Relaxed structures from a DFT study of one Pb atom on free-standing pristine monolayer 1T-SnS2

They can include metastable forms and reference structures, such as a clean host or a free molecule. Learned potentials proposed many of the starting structures, and made any amorphous part.

A slab (PbS32Sn16), relaxed in r2SCAN+rVV10:
49
Lattice="14.6204 0 0 -7.3102 12.6617 0 0 0 17" pbc="T T F"
Pb 11.935 0.496 6.116
S 0.952 2.598 7.883
S 4.622 2.574 7.865
S 8.292 2.598 7.881
S 11.933 2.552 7.852
S -0.835 5.81 7.898
S 2.766 5.788 7.865
S 6.479 5.789 7.864
S 10.081 5.811 7.898
S -2.687 8.938 7.934
S 0.947 8.894 7.898
S 8.299 8.898 7.899
S 4.623 8.954 7.883
S -4.47 12.105 7.899
S -0.908 12.106 7.898
S 2.844 12.13 7.85
S 6.403 12.129 7.853
Sn 2.81 1.554 9.344
Sn 6.436 1.553 9.344
Sn 0.976 4.728 9.345
Sn 4.623 4.717 9.334
Sn 8.269 4.729 9.344
Sn 2.789 7.869 9.345
Sn 6.456 7.869 9.344
Sn -0.821 1.574 9.406
Sn 10.065 1.575 9.404
Sn -2.687 4.809 9.419
Sn -4.519 7.88 9.387
Sn -0.855 7.88 9.387
Sn -6.263 11.002 9.421
Sn 0.889 11.003 9.419
Sn 4.623 11.001 9.406
Sn -2.687 11.053 9.387
S 0.967 0.533 10.829
S 4.623 0.504 10.833
S 8.279 0.535 10.829
S 11.932 0.496 10.788
S -0.829 3.643 10.829
S 2.767 3.646 10.805
S 6.479 3.645 10.804
S 10.074 3.643 10.828
S 0.974 6.823 10.833
S 8.271 6.823 10.832
S 4.622 6.86 10.805
S 2.829 9.974 10.83
S 6.418 9.975 10.829
S -2.687 6.875 10.883
S -4.473 9.969 10.884
S -0.901 9.969 10.884

A slab (PbS32Sn16), relaxed in r2SCAN+rVV10:
49
Lattice="14.6204 0 0 -7.3102 12.6617 0 0 0 17" pbc="T T F"
Pb -0.742 1.458 6.109
S 8.264 2.539 7.815
S 4.575 2.586 7.831
S 6.391 5.785 7.802
S 10.139 5.786 7.815
S -2.712 8.91 7.847
S 8.253 8.956 7.832
S -0.867 12.107 7.847
S 12.002 2.546 7.872
S 0.879 2.567 7.915
S -0.934 5.812 7.862
S 2.781 5.797 7.853
S 0.937 8.934 7.867
S 4.576 8.904 7.853
S -4.6 12.13 7.854
S 2.704 12.115 7.862
S 6.422 12.165 7.916
Sn 6.422 1.548 9.295
Sn 10.015 1.499 9.343
Sn 4.598 4.719 9.287
Sn 8.252 4.71 9.258
Sn -2.706 4.789 9.343
Sn -4.544 7.876 9.296
Sn -0.892 7.905 9.338
Sn 2.77 7.876 9.327
Sn 6.418 7.869 9.288
Sn -2.699 11.033 9.324
Sn 0.914 11.032 9.337
Sn 2.831 1.515 9.358
Sn 0.932 4.796 9.398
Sn -6.311 11.001 9.359
Sn 4.518 11.006 9.395
Sn 13.709 1.561 9.616
S 6.399 3.643 10.745
S 10.138 3.622 10.731
S 8.251 6.849 10.747
S 0.986 0.464 10.841
S 4.619 0.51 10.804
S 8.217 0.487 10.805
S 2.807 3.605 10.771
S 4.602 6.817 10.773
S -2.728 6.852 10.806
S 0.939 6.898 10.836
S -4.547 9.957 10.805
S -0.872 9.978 10.815
S 2.703 9.951 10.835
S 6.486 9.977 10.771
S 11.842 0.531 10.888
S -0.955 3.692 10.891
